Relaxed structures: Cmc21 HfGeTe4(010) on Fm-3m CaF2(110)

1 cell of HfGeTe4(010) on 2 of CaF2(110), with [100] along [1-10]; the film is strained by −1.7% and −3.6% in the plane and +2.8% along its normal. The learned potential PET-MAD placed the film on the substrate, for up to three pairs of terminations. DFT then relaxed up to 6 Å on each side of the interface, with the rest of the substrate held and the rest of the film rigid, and the same atoms of each slab alone.

The interface (20 Ca, 40 F, 6 Ge, 6 Hf and 24 Te atoms), relaxed in r2SCAN+rVV10:
96
Lattice="3.8374 0 0 0 10.8537 0 0 0 57.6" pbc="T T F"
F 0.003 1.426 6.951
F 0.003 4 6.959
F 0.003 6.853 6.951
F 0.003 9.427 6.959
Ca 1.921 2.713 7.139
Ca 1.921 8.14 7.139
Ca 0.001 0 8.81
Ca 0.001 5.427 8.81
F 1.921 1.349 8.913
F 1.921 4.078 8.915
F 1.921 6.775 8.913
F 1.921 9.505 8.915
F 0.001 1.355 10.797
Ca 1.919 2.713 10.833
F 0.001 4.071 10.798
F 0.001 6.782 10.797
Ca 1.919 8.14 10.833
F 0.001 9.498 10.798
Ca 0 0 12.727
F 1.919 1.357 12.727
F 1.919 4.07 12.727
Ca 0 5.427 12.727
F 1.919 6.784 12.727
F 1.919 9.497 12.727
F 0 1.357 14.646
Ca 1.919 2.713 14.646
F 0 4.07 14.646
F 0 6.784 14.646
Ca 1.919 8.14 14.646
F 0 9.497 14.646
Ca 0 0 16.564
F 1.919 1.357 16.564
F 1.919 4.07 16.564
Ca 0 5.427 16.564
F 1.919 6.784 16.564
F 1.919 9.497 16.564
F 0 1.357 18.483
Ca 1.919 2.713 18.483
F 0 4.07 18.483
F 0 6.784 18.483
Ca 1.919 8.14 18.483
F 0 9.497 18.483
Ca 0 0.008 20.37
F 1.918 1.367 20.409
F 1.919 4.068 20.416
Ca 0 5.427 20.371
F 1.919 6.783 20.399
F 1.918 9.503 20.396
F 3.836 1.369 22.293
F 3.837 4.08 22.318
F 0 6.803 22.273
F 3.837 9.49 22.271
Ca 1.918 2.717 22.389
Ca 1.919 8.151 22.362
Ca 0 5.482 24.075
Ca 3.836 10.822 24.073
F 1.916 1.28 24.207
F 1.919 6.735 24.206
F 1.917 9.549 24.217
F 1.918 4.149 24.284
Te 3.811 2.624 26.529
Te 3.813 0.162 27.742
Te 1.892 5.275 28.073
Hf 1.894 2.241 28.659
Te 1.892 8.526 29.839
Ge 3.811 5.67 29.885
Ge 1.894 0.228 30.615
Te 3.812 3.115 30.689
Hf 3.811 7.687 31.88
Te 3.812 10.696 32.41
Te 1.889 5.6 32.718
Te 1.895 7.985 34.084
Te 1.892 2.556 34.749
Te 1.892 0.169 36.115
Te 3.81 5.276 36.426
Hf 3.811 2.274 36.955
Ge 1.89 5.665 38.226
Te 3.811 8.533 38.163
Ge 3.812 0.236 38.935
Te 1.893 3.107 38.998
Hf 1.894 7.699 40.204
Te 1.894 10.696 40.735
Te 3.808 5.6 41.043
Te 3.814 7.985 42.409
Te 3.81 2.556 43.074
Te 3.811 0.169 44.44
Te 1.891 5.276 44.751
Hf 1.892 2.274 45.28
Ge 3.809 5.683 46.538
Te 1.896 8.549 46.467
Ge 1.889 0.26 47.256
Te 3.81 3.125 47.314
Hf 3.814 7.681 48.501
Te 3.807 10.719 49.056
Te 1.894 5.596 49.388
Te 1.898 8.032 50.671

The strained slab of Cmc21 HfGeTe4(010) alone (6 Ge, 6 Hf and 24 Te atoms), relaxed in r2SCAN+rVV10:
36
Lattice="3.8374 0 0 0 10.8537 0 0 0 38.4" pbc="T T F"
Te 3.811 2.61 7.093
Te 3.81 0.189 8.374
Te 1.89 5.285 8.698
Hf 1.891 2.258 9.265
Ge 3.809 5.674 10.502
Te 1.89 8.534 10.461
Ge 1.892 0.242 11.231
Te 3.811 3.117 11.3
Hf 3.808 7.691 12.498
Te 3.81 10.703 13.026
Te 1.886 5.606 13.334
Te 1.892 7.992 14.7
Te 1.889 2.562 15.365
Te 1.89 0.176 16.731
Te 3.807 5.283 17.042
Hf 3.808 2.281 17.571
Ge 1.887 5.672 18.842
Te 3.809 8.54 18.779
Ge 3.809 0.243 19.55
Te 1.89 3.113 19.613
Hf 1.891 7.705 20.82
Te 1.891 10.703 21.351
Te 3.805 5.606 21.659
Te 3.811 7.992 23.025
Te 3.808 2.562 23.69
Te 3.808 0.176 25.056
Te 1.889 5.283 25.367
Hf 1.89 2.281 25.896
Te 1.893 8.556 27.082
Ge 3.806 5.69 27.154
Ge 1.886 0.267 27.872
Te 3.807 3.132 27.93
Hf 3.812 7.688 29.117
Te 3.805 10.726 29.672
Te 1.891 5.603 30.004
Te 1.896 8.039 31.287
